Relaxed structures from a DFT study of Y on Zr's site in ZrSiO4 (I41/amd)

They can include metastable forms and reference structures, such as a clean host or a free molecule. Learned potentials proposed many of the starting structures, and made any amorphous part.

A periodic cell (O120Si30YZr29, charge +1, net moment 2 μB), relaxed in HSE06:
180
Lattice="-9.9233 3.3078 -8.9489 3.3078 9.9233 8.9489 9.9233 -3.3078 -8.9489" pbc="T T T"
O 0.014 1.112 -16.004
O 1.242 3.303 -14.371
O 1.211 -0.03 -13.825
Zr 3.302 -0.015 -13.417
Si -0.032 3.307 -13.369
O -3.323 2.094 -12.986
O 3.316 2.087 -12.964
O -0.027 2.087 -12.304
O -0.015 4.528 -12.307
Si -3.328 3.323 -11.931
Si 3.297 3.307 -11.895
O 2.081 -0.009 -11.51
O 4.511 -0.009 -11.517
O 2.098 6.62 -11.516
O -4.539 3.312 -10.849
O 2.078 3.308 -10.84
O 4.513 3.307 -10.834
O -2.124 3.355 -10.837
Zr -6.629 3.281 -10.457
Si 3.298 0.002 -10.442
Zr -0.012 3.307 -10.423
Si 3.313 6.618 -10.442
O 6.609 -1.206 -10.029
O -0.013 1.206 -10.008
O 6.603 1.22 -10.045
O 0.016 5.405 -10.012
O -3.316 1.229 -9.367
O 3.293 1.217 -9.374
O 3.312 5.399 -9.374
O -3.398 5.457 -9.365
O 3.317 7.831 -9.368
Si 6.589 0.012 -8.956
Si 0.042 6.623 -8.954
Zr -3.331 3.286 -8.947
Zr 3.302 3.303 -8.943
Zr 3.309 9.909 -8.94
O -7.829 3.313 -8.534
O -5.407 3.328 -8.526
O -1.233 3.322 -8.533
O 1.205 3.305 -8.529
O 5.401 3.305 -8.529
O 1.204 -0.018 -7.874
O 5.365 0 -7.894
O 7.786 0.047 -7.883
O -1.177 6.61 -7.876
O 1.238 6.62 -7.867
O 5.412 6.608 -7.872
Zr 3.302 -0.002 -7.461
Si -6.622 3.322 -7.451
Si -0.012 3.309 -7.465
Si 6.613 3.311 -7.457
Zr 3.328 6.595 -7.463
Zr -3.184 6.653 -7.428
O 3.309 2.083 -7.051
O -3.284 4.544 -7.051
O 3.32 4.513 -7.053
O -3.325 2.117 -7.046
O 3.309 8.639 -7.021
O 6.629 -2.095 -6.375
O -0.015 2.09 -6.397
O 6.612 2.103 -6.378
O -6.608 4.533 -6.364
O -0.006 4.526 -6.393
O 6.624 4.528 -6.385
O 0.004 8.703 -6.377
Zr 6.621 0.007 -5.977
Si -3.316 3.335 -5.972
Si 3.315 3.299 -5.985
Zr 0.038 6.617 -5.955
Zr 6.62 6.619 -5.966
Si 3.309 9.861 -5.959
Zr -6.668 6.603 -5.846
O 2.088 -0.015 -5.555
O 4.523 -0.019 -5.562
O -4.533 6.625 -5.606
O 8.667 0.002 -5.461
O -2.085 6.638 -5.532
O 2.097 6.583 -5.539
O 4.532 6.604 -5.534
O -4.531 3.322 -4.9
O -2.101 3.314 -4.906
O 2.095 3.307 -4.926
O 4.528 3.305 -4.908
O 8.717 3.314 -4.89
O -2.087 9.917 -4.89
O 2.095 9.892 -4.881
Si 3.31 -0.017 -4.491
Zr -0.012 3.292 -4.525
Zr 6.627 3.307 -4.489
Si -3.336 6.624 -4.49
Si 3.312 6.601 -4.469
Zr 0.005 9.937 -4.469
O 0.002 1.209 -4.069
O 6.578 1.23 -4.051
O -0.036 5.385 -4.064
O 6.64 5.398 -4.052
O 6.613 7.829 -4.059
O -6.605 7.83 -4.02
O 0.039 7.821 -4.032
O -3.307 1.225 -3.399
O 3.316 1.204 -3.43
O -3.336 5.407 -3.423
O 3.312 5.388 -3.398
O 9.924 5.406 -3.404
O -3.353 7.835 -3.416
O 3.277 7.805 -3.377
Zr -3.326 3.31 -2.992
Zr 3.318 3.293 -3.043
Zr 9.936 3.311 -2.979
Si -0.055 6.589 -2.99
Si 6.631 6.617 -2.985
Zr -3.31 9.919 -2.984
Zr 3.303 9.92 -2.974
O -1.224 3.293 -2.605
O 1.228 3.285 -2.647
O 7.836 3.288 -2.553
O 5.395 3.361 -2.571
O -5.398 9.931 -2.569
O -1.219 9.92 -2.562
O 1.213 9.935 -2.56
O 1.213 -0.01 -1.919
O 1.17 6.5 -1.884
O 5.412 6.608 -1.911
O 7.842 6.64 -1.91
O -1.25 6.662 -1.913
Si 0.02 3.254 -1.596
Si 6.61 3.386 -1.513
Zr -3.329 6.618 -1.494
Zr 3.35 6.602 -1.486
Zr 9.931 6.629 -1.49
Si -0.004 9.943 -1.497
O 3.256 2.068 -1.146
O 3.314 4.509 -1.105
O 9.939 4.529 -1.074
O -3.308 8.706 -1.076
O 3.291 8.692 -1.069
O -3.305 11.133 -1.072
O 0.141 4.638 -0.668
O 0.03 2.122 -0.478
O 6.703 4.567 -0.424
O 0.018 8.729 -0.42
O 6.601 8.71 -0.421
Si 3.352 3.266 -0.089
Zr 6.639 6.642 0.004
Zr -0.018 6.714 0.043
Si -3.301 9.918 0
Si 3.297 9.911 0.005
O -2.095 6.624 0.416
O 2.105 6.612 0.412
O 4.533 6.581 0.415
O 8.719 6.623 0.427
O 11.145 6.611 0.419
O 4.766 3.111 0.757
O 2.336 3.323 1.139
O -2.083 9.925 1.07
O 2.083 9.918 1.079
Y 0.037 3.281 1.545
Si 3.316 6.588 1.493
Si 9.936 6.616 1.499
Zr 0 9.961 1.511
O 0.005 5.495 1.85
O 6.622 5.403 1.918
O 6.617 7.827 1.906
O -0.002 7.895 1.933
O 3.359 5.366 2.567
O 3.306 7.807 2.564
O -3.314 12.023 2.564
Si 0.005 6.649 2.98
Si 6.621 6.623 2.989
Zr 3.307 9.909 2.977
O 1.215 9.945 3.404
O -1.215 9.951 3.405
O 1.224 6.608 4.05
O 5.404 6.625 4.057
Zr 3.318 6.622 4.477
Si 0 9.934 4.479
O 3.299 8.705 4.885
O 6.614 8.698 5.542
Si 3.304 9.92 5.959
O 2.093 9.93 7.037

A periodic cell (O120Si30YZr29, net moment 1 μB), relaxed in HSE06:
180
Lattice="-9.9233 3.3078 -8.9489 3.3078 9.9233 8.9489 9.9233 -3.3078 -8.9489" pbc="T T T"
O 0.011 1.123 -16.01
O 1.238 3.305 -14.38
O 1.215 -0.01 -13.831
Zr 3.304 -0.014 -13.416
Si -0.036 3.31 -13.382
O -3.325 2.091 -12.982
O 3.318 2.088 -12.961
O -0.027 2.093 -12.308
O -0.014 4.529 -12.31
Si -3.329 3.319 -11.927
Si 3.305 3.308 -11.89
O 2.084 0.001 -11.514
O 4.513 -0.008 -11.515
O 2.097 6.621 -11.509
O -4.539 3.306 -10.844
O 2.083 3.309 -10.836
O 4.522 3.307 -10.831
O -2.123 3.351 -10.834
Zr -6.633 3.281 -10.456
Si 3.297 0.005 -10.442
Zr -0.01 3.308 -10.423
Si 3.314 6.62 -10.438
O 6.598 -1.21 -10.03
O -0.014 1.214 -10.008
O 6.595 1.216 -10.036
O 0.014 5.403 -10.01
O -3.313 1.213 -9.373
O 3.288 1.221 -9.373
O -3.4 5.45 -9.363
O 3.313 5.398 -9.373
O 3.316 7.83 -9.363
Si 6.571 0.004 -8.951
Si 0.038 6.621 -8.951
Zr -3.328 3.268 -8.942
Zr 3.307 3.305 -8.939
O -7.823 3.308 -8.535
O -5.403 3.323 -8.523
O -1.23 3.321 -8.527
O 1.205 3.309 -8.522
O 5.402 3.305 -8.524
O 1.203 -0.008 -7.871
O 5.339 0.002 -7.9
O 7.744 0.004 -7.856
O -1.182 6.605 -7.876
O 1.236 6.617 -7.868
O 5.411 6.604 -7.877
Zr 3.294 -0.001 -7.457
Si -0.011 3.311 -7.453
Si 6.621 3.308 -7.459
Zr 3.326 6.606 -7.463
Si -6.619 3.321 -7.449
Zr -3.188 6.644 -7.426
O -3.319 2.104 -7.045
O 3.303 2.087 -7.044
O -3.284 4.533 -7.049
O 3.312 4.516 -7.048
O 3.314 8.644 -7.015
O 6.61 -2.101 -6.371
O -0.014 2.092 -6.386
O 6.611 2.101 -6.376
O -6.601 4.532 -6.363
O -0.007 4.528 -6.382
O 6.628 4.525 -6.385
O 0.001 8.701 -6.389
Zr 6.619 0 -5.975
Si -3.311 3.321 -5.971
Si 3.309 3.303 -5.978
Zr 6.622 6.616 -5.968
Si 3.311 9.876 -5.964
Zr 0.038 6.617 -5.945
Zr -6.683 6.604 -5.845
O 4.518 -0.016 -5.56
O -4.537 6.623 -5.603
O 2.084 -0.015 -5.55
O 8.655 0.007 -5.46
O -2.09 6.624 -5.534
O 2.104 6.602 -5.541
O 4.538 6.595 -5.544
O -4.528 3.313 -4.899
O -2.099 3.313 -4.9
O 2.089 3.307 -4.916
O 4.521 3.309 -4.903
O 8.714 3.325 -4.877
O -2.092 9.918 -4.891
O 2.095 9.902 -4.885
Si 3.307 -0.014 -4.486
Zr -0.011 3.306 -4.482
Zr 6.619 3.305 -4.485
Si -3.337 6.618 -4.489
Si 3.322 6.612 -4.474
Zr 0.004 9.931 -4.472
O 0.001 1.21 -4.061
O 0.006 5.408 -4.059
O 6.633 5.398 -4.052
O 0.009 7.834 -4.063
O 6.609 7.829 -4.059
O 6.573 1.23 -4.043
O -6.607 7.832 -4.014
O -3.306 1.223 -3.4
O 3.31 1.205 -3.425
O -3.34 5.403 -3.421
O 3.307 5.398 -3.405
O 9.915 5.406 -3.4
O -3.345 7.831 -3.416
O 3.323 7.827 -3.401
Zr -3.312 3.309 -2.986
Zr 3.288 3.303 -3.032
Zr 9.932 3.311 -2.977
Si 0.003 6.623 -2.981
Si 6.62 6.617 -2.983
Zr -3.306 9.916 -2.985
Zr 3.303 9.922 -2.979
O -1.223 3.312 -2.59
O 1.211 3.314 -2.617
O 5.385 3.359 -2.567
O -5.398 9.932 -2.567
O -1.218 9.91 -2.563
O 1.213 9.92 -2.561
O 7.828 3.284 -2.549
O 1.219 -0.037 -1.928
O -1.225 6.633 -1.927
O 1.223 6.643 -1.917
O 5.404 6.608 -1.91
O 7.836 6.638 -1.913
Si 0.005 3.309 -1.525
Si 6.599 3.38 -1.51
Zr -3.304 6.611 -1.492
Zr 3.306 6.616 -1.496
Zr 9.928 6.627 -1.491
Si -0.003 9.91 -1.491
O 3.253 2.068 -1.143
O 3.312 4.513 -1.106
O 9.931 4.527 -1.071
O -3.306 8.702 -1.078
O 3.308 8.704 -1.071
O -3.301 11.129 -1.075
O 0.036 2.055 -0.513
O 0.029 4.562 -0.511
O 6.698 4.563 -0.422
O 0 8.706 -0.412
O 6.593 8.712 -0.423
Si 3.351 3.271 -0.091
Zr 0.001 0.009 0.004
Zr 0.006 6.604 0.007
Zr 6.624 6.64 -0.003
Si -3.301 9.914 -0.002
Si 3.299 9.917 0.004
O -2.094 6.619 0.41
O 2.108 6.601 0.417
O 4.532 6.582 0.419
O 8.709 6.625 0.423
O 11.136 6.612 0.415
O 4.766 3.107 0.752
O 2.345 3.322 1.142
O -2.088 9.928 1.072
O 2.085 9.92 1.077
Y 0.013 3.308 1.482
Si 3.318 6.587 1.496
Si 9.927 6.616 1.494
Zr -0.001 9.926 1.497
O 6.62 5.399 1.919
O 0.013 5.492 1.891
O 6.61 7.826 1.906
O 0 7.892 1.938
O 3.358 5.369 2.576
O 3.305 7.809 2.564
O -3.315 12.022 2.565
Si 6.617 6.621 2.987
Si 0.004 6.66 2.989
Zr 3.301 9.917 2.981
O -1.218 9.946 3.407
O 1.215 9.939 3.407
O 1.221 6.624 4.067
O 5.402 6.623 4.058
Zr 3.313 6.625 4.481
Si -0.002 9.932 4.478
O 3.298 8.705 4.882
O 6.619 8.697 5.542
Si 3.303 9.918 5.962
O 2.086 9.909 7.029

A periodic cell (O120Si30YZr29, charge -1), relaxed in HSE06:
180
Lattice="-9.9233 3.3078 -8.9489 3.3078 9.9233 8.9489 9.9233 -3.3078 -8.9489" pbc="T T T"
O -0.002 1.112 -16.013
O 1.26 3.308 -14.399
O 1.212 -0.022 -13.835
Zr 3.303 0.003 -13.421
Si 0 3.308 -13.398
O -3.333 2.085 -12.992
O 3.331 2.085 -12.993
O -0.001 2.088 -12.32
O 0 4.527 -12.32
Si -3.315 3.308 -11.931
Si 3.314 3.308 -11.931
O 2.086 0 -11.517
O 4.515 -0.007 -11.512
O 2.095 6.615 -11.512
O -4.526 3.31 -10.851
O -2.097 3.307 -10.859
O 2.096 3.308 -10.859
O 4.525 3.305 -10.851
Si 3.297 -0.003 -10.441
Zr -6.619 3.308 -10.44
Zr 0 3.308 -10.438
Si 3.31 6.617 -10.44
O 6.593 -1.213 -10.029
O -0.003 1.214 -10.014
O 6.591 1.215 -10.03
O 0.003 5.401 -10.014
O -3.312 1.221 -9.374
O 3.285 1.215 -9.373
O -3.286 5.4 -9.373
O 3.311 5.394 -9.374
O 3.309 7.827 -9.365
Zr -3.309 3.314 -8.952
Zr 3.308 3.301 -8.952
Si 6.56 0.001 -8.949
Si 0.007 6.618 -8.947
O -7.823 3.298 -8.538
O -5.397 3.311 -8.526
O -1.216 3.307 -8.529
O 1.215 3.308 -8.529
O 5.397 3.304 -8.526
O 1.203 -0.005 -7.871
O 5.327 -0.001 -7.9
O 7.727 0.002 -7.851
O -1.204 6.62 -7.871
O 1.221 6.611 -7.875
O 5.402 6.609 -7.876
Zr 3.291 -0.003 -7.453
Si -6.616 3.306 -7.456
Si 0 3.308 -7.457
Si 6.615 3.309 -7.456
Zr -3.291 6.619 -7.453
Zr 3.311 6.599 -7.462
O -3.313 2.104 -7.044
O 3.303 2.087 -7.04
O -3.304 4.529 -7.04
O 3.312 4.512 -7.044
O 3.308 8.635 -7.014
O 6.605 -2.101 -6.377
O 0 2.092 -6.385
O 6.606 2.101 -6.376
O -6.607 4.515 -6.376
O -0.001 4.523 -6.385
O 6.62 4.527 -6.385
O 0.003 8.705 -6.388
Zr 6.625 0 -5.969
Si -3.311 3.315 -5.967
Si 3.31 3.301 -5.967
Zr -6.626 6.615 -5.969
Zr 0.006 6.616 -5.962
Zr 6.615 6.615 -5.964
Si 3.306 9.868 -5.965
O 2.086 -0.004 -5.54
O 4.519 -0.002 -5.549
O 8.662 -0.001 -5.45
O -4.52 6.617 -5.549
O -2.087 6.619 -5.54
O 2.092 6.593 -5.541
O 4.528 6.591 -5.542
O -4.524 3.308 -4.891
O -2.094 3.311 -4.901
O 2.093 3.305 -4.901
O 4.523 3.308 -4.891
O 8.71 3.33 -4.886
O -2.094 9.918 -4.892
O 2.093 9.899 -4.885
Si 3.309 -0.003 -4.475
Zr 0 3.308 -4.477
Zr 6.619 3.305 -4.473
Si -3.31 6.618 -4.475
Si 3.31 6.605 -4.473
Zr 0 9.926 -4.474
O 0 1.211 -4.056
O -0.001 5.404 -4.056
O 6.62 5.4 -4.055
O 0.002 7.833 -4.064
O 6.61 7.831 -4.055
O 6.592 1.222 -4.044
O -6.591 7.838 -4.043
O -3.308 1.222 -3.398
O 3.307 1.213 -3.403
O -3.308 5.403 -3.402
O 3.307 5.394 -3.398
O 9.916 5.408 -3.403
O -3.315 7.833 -3.401
O 3.314 7.823 -3.403
Zr -3.309 3.311 -2.983
Zr 3.308 3.305 -2.984
Zr 9.926 3.308 -2.982
Si 0 6.622 -2.984
Si 6.615 6.615 -2.983
Zr -3.308 9.923 -2.983
Zr 3.304 9.923 -2.982
O -1.22 3.308 -2.595
O 1.219 3.307 -2.595
O 5.408 3.315 -2.563
O 7.837 3.307 -2.568
O -5.398 9.931 -2.564
O -1.218 9.916 -2.564
O 1.212 9.924 -2.563
O 1.223 -0.025 -1.923
O -1.223 6.64 -1.922
O 1.222 6.639 -1.922
O 5.4 6.61 -1.911
O 7.83 6.621 -1.911
Si 0 3.308 -1.517
Si 6.626 3.311 -1.493
Zr -3.305 6.615 -1.491
Zr 3.304 6.612 -1.493
Zr 9.926 6.619 -1.493
Si -0.003 9.922 -1.491
O 3.332 2.093 -1.081
O 3.329 4.52 -1.08
O 9.923 4.523 -1.074
O -3.313 8.709 -1.074
O 3.307 8.708 -1.074
O -3.303 11.137 -1.074
O 0 2.047 -0.516
O -0.001 4.569 -0.516
O 6.639 4.529 -0.424
O -0.002 8.712 -0.416
O 6.591 8.702 -0.424
Zr -0.001 0.01 0.004
Si 3.362 3.307 -0.001
Zr 0 6.606 0.003
Zr 6.615 6.615 -0.002
Si -3.308 9.923 -0.001
Si 3.3 9.921 0.001
O -2.101 6.625 0.411
O 2.1 6.624 0.41
O 4.526 6.611 0.42
O 8.704 6.62 0.42
O 11.13 6.606 0.41
O 4.596 3.309 1.049
O 2.196 3.306 1.098
O -2.095 9.93 1.072
O 2.086 9.928 1.074
Y 0 3.308 1.491
Si 3.309 6.616 1.491
Si 9.922 6.615 1.491
Zr -0.004 9.94 1.487
O 6.622 5.402 1.911
O 0.002 5.504 1.885
O 6.609 7.829 1.911
O -0.001 7.904 1.934
O 3.317 5.408 2.572
O 3.304 7.834 2.56
O -3.313 12.012 2.563
Si 6.615 6.616 2.984
Si 0.001 6.671 2.983
Zr 3.301 9.922 2.986
O -1.221 9.948 3.407
O 1.215 9.945 3.407
O 1.214 6.64 4.064
O 5.401 6.621 4.057
Zr 3.307 6.613 4.474
Si -0.003 9.934 4.476
O 3.305 8.706 4.885
O 6.622 8.705 5.547
Si 3.307 9.917 5.965
O 2.085 9.9 7.027

A periodic cell (O120Si30YZr29, charge +1, net moment 2 μB), relaxed in DD-r2SCAN (25.7% exact exchange):
180
Lattice="-9.8774 3.2925 -8.9279 3.2925 9.8774 8.9279 9.8774 -3.2925 -8.9279" pbc="T T T"
O 0.008 1.094 -15.957
O 1.231 3.284 -14.328
O 1.205 -0.03 -13.797
Zr 3.279 -0.022 -13.384
Si -0.038 3.289 -13.334
O -3.312 2.082 -12.953
O 3.301 2.071 -12.925
O -0.031 2.073 -12.279
O -0.018 4.506 -12.282
Si -3.313 3.305 -11.903
Si 3.284 3.285 -11.861
O 2.066 -0.008 -11.477
O 4.483 -0.015 -11.484
O 2.087 6.581 -11.486
O -4.52 3.303 -10.831
O -2.11 3.334 -10.822
O 2.068 3.284 -10.816
O 4.497 3.284 -10.812
Si 3.275 -0.004 -10.414
Zr -6.599 3.257 -10.43
Zr -0.015 3.29 -10.395
Si 3.297 6.571 -10.419
O 6.567 -1.207 -10
O -0.014 1.205 -9.976
O 6.567 1.211 -10.023
O 0.018 5.376 -9.982
O -3.302 1.242 -9.352
O 3.278 1.206 -9.352
O 3.297 5.358 -9.358
O -3.373 5.426 -9.335
O 3.3 7.777 -9.349
Si 6.552 0.009 -8.939
Zr -3.313 3.296 -8.928
Zr 3.289 3.279 -8.918
Si 0.047 6.59 -8.933
Zr 3.29 9.835 -8.911
O -7.795 3.288 -8.508
O -5.382 3.316 -8.5
O -1.227 3.31 -8.503
O 1.202 3.288 -8.497
O 5.379 3.285 -8.504
O 1.198 -0.017 -7.856
O 5.341 -0.002 -7.877
O 7.758 0.055 -7.889
O -1.163 6.581 -7.859
O 1.238 6.585 -7.853
O 5.386 6.57 -7.861
Zr 3.283 -0.01 -7.441
Si -6.593 3.304 -7.432
Si -0.011 3.295 -7.443
Si 6.59 3.291 -7.443
Zr -3.155 6.615 -7.419
Zr 3.313 6.552 -7.443
O -3.309 2.114 -7.024
O 3.29 2.066 -7.021
O -3.278 4.531 -7.021
O 3.3 4.484 -7.025
O 3.294 8.586 -6.995
O 6.598 -2.082 -6.371
O -0.016 2.082 -6.379
O 6.584 2.088 -6.37
O -6.581 4.515 -6.357
O -0.005 4.506 -6.375
O 6.6 4.504 -6.379
O 0.001 8.663 -6.371
Zr 6.585 0.006 -5.961
Si -3.304 3.322 -5.955
Si 3.296 3.276 -5.963
Zr 6.59 6.583 -5.953
Zr 0.041 6.591 -5.932
Si 3.29 9.805 -5.941
Zr -6.642 6.568 -5.82
O -4.514 6.592 -5.591
O 2.075 -0.019 -5.534
O 4.5 -0.019 -5.541
O -2.073 6.6 -5.519
O 2.091 6.553 -5.519
O 4.516 6.562 -5.519
O 8.621 -0.001 -5.443
O -4.516 3.305 -4.891
O -2.093 3.304 -4.897
O 2.082 3.287 -4.903
O 4.506 3.287 -4.896
O 8.678 3.296 -4.891
O 2.081 9.838 -4.872
O -2.08 9.868 -4.887
Si 3.292 -0.017 -4.476
Zr -0.016 3.286 -4.512
Zr 6.601 3.29 -4.477
Si -3.319 6.589 -4.484
Si 3.303 6.571 -4.459
Zr 0.002 9.886 -4.461
O 0.011 1.208 -4.041
O 6.547 1.223 -4.039
O -0.014 5.362 -4.031
O 6.606 5.368 -4.041
O -6.575 7.788 -4.002
O 0.027 7.788 -4.031
O 6.579 7.789 -4.043
O -3.299 1.216 -3.395
O 3.293 1.199 -3.422
O -3.318 5.377 -3.423
O 3.292 5.362 -3.396
O 9.875 5.375 -3.404
O -3.332 7.794 -3.415
O 3.284 7.777 -3.385
Zr -3.329 3.29 -2.987
Zr 3.31 3.28 -3.032
Zr 9.886 3.293 -2.976
Si -0.013 6.576 -2.969
Si 6.592 6.58 -2.977
Zr -3.295 9.869 -2.98
Zr 3.284 9.872 -2.966
O -1.238 3.237 -2.59
O 1.217 3.284 -2.59
O 5.368 3.334 -2.551
O -5.372 9.877 -2.558
O -1.217 9.879 -2.552
O 7.799 3.27 -2.549
O 1.205 9.892 -2.547
O 1.209 -0.029 -1.92
O 1.188 6.544 -1.878
O -1.224 6.623 -1.909
O 5.378 6.571 -1.913
O 7.8 6.6 -1.911
Si -0.01 3.148 -1.593
Si 6.585 3.343 -1.501
Zr -3.304 6.585 -1.495
Zr 3.304 6.585 -1.49
Zr 9.88 6.591 -1.487
Si -0.007 9.915 -1.493
O 3.243 2.056 -1.128
O 3.27 4.492 -1.099
O 9.893 4.505 -1.068
O -3.288 8.66 -1.07
O 3.275 8.656 -1.058
O -3.29 11.077 -1.066
O 0.052 4.543 -0.631
O 0.022 2.047 -0.47
O 6.664 4.534 -0.426
O 0.005 8.713 -0.414
O 6.565 8.663 -0.424
Si 3.292 3.258 -0.096
Zr 6.597 6.601 -0.002
Zr -0.005 6.715 0.029
Si -3.285 9.867 -0.001
Si 3.281 9.869 0.008
O 4.505 6.546 0.416
O -2.078 6.587 0.413
O 2.086 6.567 0.424
O 8.67 6.588 0.429
O 11.088 6.571 0.42
O 4.7 3.121 0.777
O 2.3 3.315 1.134
O -2.074 9.882 1.063
O 2.072 9.876 1.074
Si 3.3 6.551 1.491
Si 9.883 6.585 1.492
Zr -0.002 9.927 1.508
Y 0.029 3.252 1.553
O 0.006 5.472 1.836
O 6.586 5.371 1.915
O 6.581 7.787 1.906
O 0.002 7.865 1.93
O 3.347 5.331 2.556
O 3.288 7.767 2.551
O -3.3 11.965 2.555
Si 0.007 6.615 2.963
Si 6.586 6.587 2.979
Zr 3.29 9.862 2.972
O -1.211 9.906 3.401
O 1.211 9.905 3.405
O 1.219 6.572 4.03
O 5.375 6.589 4.042
Zr 3.3 6.587 4.467
Si -0.001 9.886 4.468
O 3.282 8.66 4.873
O 6.585 8.654 5.525
Si 3.288 9.865 5.947
O 2.079 9.869 7.012

A periodic cell (O120Si30YZr29, net moment 1 μB), relaxed in DD-r2SCAN (25.7% exact exchange):
180
Lattice="-9.8774 3.2925 -8.9279 3.2925 9.8774 8.9279 9.8774 -3.2925 -8.9279" pbc="T T T"
O 0.01 1.118 -15.966
O 1.227 3.289 -14.339
O 1.21 -0.01 -13.803
Zr 3.288 -0.018 -13.382
Si -0.041 3.294 -13.348
O -3.315 2.078 -12.948
O 3.301 2.075 -12.922
O -0.028 2.08 -12.284
O -0.017 4.508 -12.286
Si -3.313 3.3 -11.9
Si 3.289 3.29 -11.858
O 2.072 -0.002 -11.481
O 4.492 -0.011 -11.481
O 2.086 6.589 -11.477
O -4.519 3.294 -10.825
O -2.108 3.326 -10.82
O 2.071 3.291 -10.814
O 4.502 3.288 -10.809
Si 3.28 0 -10.416
Zr -6.6 3.26 -10.429
Zr -0.012 3.291 -10.398
Si 3.299 6.587 -10.413
O 6.565 -1.208 -10.001
O -0.012 1.209 -9.979
O 6.563 1.21 -10.008
O 0.016 5.376 -9.981
O -3.299 1.213 -9.357
O 3.27 1.212 -9.355
O 3.3 5.369 -9.356
O -3.372 5.414 -9.332
O 3.302 7.793 -9.346
Si 6.538 0.002 -8.931
Zr -3.309 3.273 -8.924
Zr 3.291 3.287 -8.916
Si 0.044 6.589 -8.93
O -7.788 3.291 -8.509
O -5.378 3.311 -8.498
O -1.223 3.306 -8.5
O 1.202 3.292 -8.494
O 5.375 3.288 -8.498
O 1.197 -0.011 -7.856
O 5.311 0 -7.887
O -1.168 6.576 -7.858
O 1.237 6.584 -7.855
O 5.386 6.572 -7.864
O 7.705 0.003 -7.844
Zr 3.276 -0.006 -7.439
Si -6.589 3.305 -7.431
Si -0.01 3.294 -7.434
Si 6.591 3.291 -7.44
Zr -3.161 6.603 -7.417
Zr 3.314 6.573 -7.445
O -3.304 2.096 -7.025
O 3.288 2.073 -7.021
O -3.273 4.516 -7.019
O 3.299 4.494 -7.025
O 3.299 8.603 -6.993
O 6.577 -2.092 -6.362
O -0.013 2.079 -6.375
O 6.58 2.089 -6.365
O -6.572 4.514 -6.353
O -0.007 4.507 -6.37
O 6.598 4.504 -6.375
O 0.003 8.658 -6.379
Zr 6.584 -0.001 -5.961
Si -3.297 3.303 -5.954
Si 3.295 3.285 -5.964
Zr 6.593 6.583 -5.954
Zr 0.04 6.586 -5.93
Si 3.295 9.83 -5.949
Zr -6.658 6.572 -5.82
O -4.518 6.589 -5.592
O 2.072 -0.018 -5.53
O 4.495 -0.018 -5.541
O -2.079 6.59 -5.52
O 2.095 6.57 -5.523
O 4.519 6.565 -5.526
O 8.61 0.004 -5.442
O -4.509 3.295 -4.891
O -2.088 3.295 -4.892
O 2.08 3.29 -4.909
O 4.503 3.292 -4.896
O 8.674 3.31 -4.872
O -2.082 9.866 -4.887
O 2.084 9.855 -4.878
Si 3.291 -0.017 -4.474
Zr -0.01 3.289 -4.47
Zr 6.591 3.288 -4.469
Si -3.324 6.585 -4.484
Si 3.309 6.581 -4.463
Zr 0.003 9.883 -4.462
O 0.001 1.204 -4.045
O 6.543 1.221 -4.03
O 0.007 5.38 -4.042
O 6.6 5.369 -4.038
O -6.576 7.794 -3.997
O 0.009 7.797 -4.049
O 6.578 7.79 -4.042
O -3.292 1.217 -3.395
O 3.293 1.198 -3.42
O -3.327 5.375 -3.421
O 3.295 5.371 -3.403
O 9.87 5.379 -3.398
O -3.332 7.792 -3.417
O 3.308 7.791 -3.398
Zr -3.298 3.292 -2.979
Zr 3.278 3.286 -3.029
Zr 9.883 3.295 -2.971
Si 0.002 6.591 -2.974
Si 6.588 6.581 -2.975
Zr -3.291 9.866 -2.98
Zr 3.286 9.877 -2.972
O -1.218 3.295 -2.578
O 1.208 3.296 -2.605
O -5.371 9.884 -2.556
O -1.214 9.862 -2.553
O 5.36 3.328 -2.549
O 7.793 3.268 -2.541
O 1.208 9.874 -2.55
O 1.215 -0.039 -1.927
O -1.221 6.601 -1.927
O 1.218 6.614 -1.918
O 5.377 6.573 -1.91
O 7.799 6.6 -1.912
Si 0.005 3.294 -1.521
Si 6.575 3.334 -1.497
Zr -3.289 6.578 -1.489
Zr 3.29 6.59 -1.493
Zr 9.882 6.594 -1.488
Si -0.004 9.868 -1.487
O 3.236 2.057 -1.13
O 3.28 4.496 -1.102
O 9.888 4.505 -1.063
O -3.291 8.659 -1.072
O 3.292 8.662 -1.063
O -3.285 11.076 -1.067
O 0.039 2.045 -0.514
O 0.031 4.541 -0.514
O 6.656 4.527 -0.423
O 0 8.667 -0.416
O 6.56 8.665 -0.427
Si 3.29 3.262 -0.1
Zr 0.001 0.007 0.006
Zr 0.005 6.576 0.008
Zr 6.592 6.599 -0.004
Si -3.285 9.865 -0.003
Si 3.283 9.871 0.005
O 4.51 6.547 0.423
O -2.084 6.587 0.414
O 2.096 6.57 0.422
O 8.667 6.588 0.427
O 11.085 6.58 0.419
O 4.7 3.111 0.77
O 2.317 3.313 1.143
O -2.078 9.88 1.064
O 2.074 9.874 1.07
Y 0.004 3.293 1.482
Si 3.302 6.554 1.494
Si 9.88 6.584 1.49
Zr -0.002 9.886 1.49
O 6.587 5.366 1.917
O 0.012 5.467 1.892
O 6.578 7.785 1.906
O 0.001 7.858 1.938
O 3.344 5.339 2.564
O 3.29 7.771 2.554
O -3.299 11.965 2.555
Si 0.005 6.631 2.982
Si 6.585 6.584 2.978
Zr 3.284 9.869 2.975
O -1.214 9.901 3.404
O 1.21 9.894 3.405
O 5.375 6.588 4.043
O 1.217 6.592 4.052
Zr 3.298 6.593 4.472
Si -0.002 9.885 4.467
O 3.283 8.663 4.876
O 6.589 8.653 5.525
Si 3.288 9.871 5.949
O 2.076 9.863 7.009
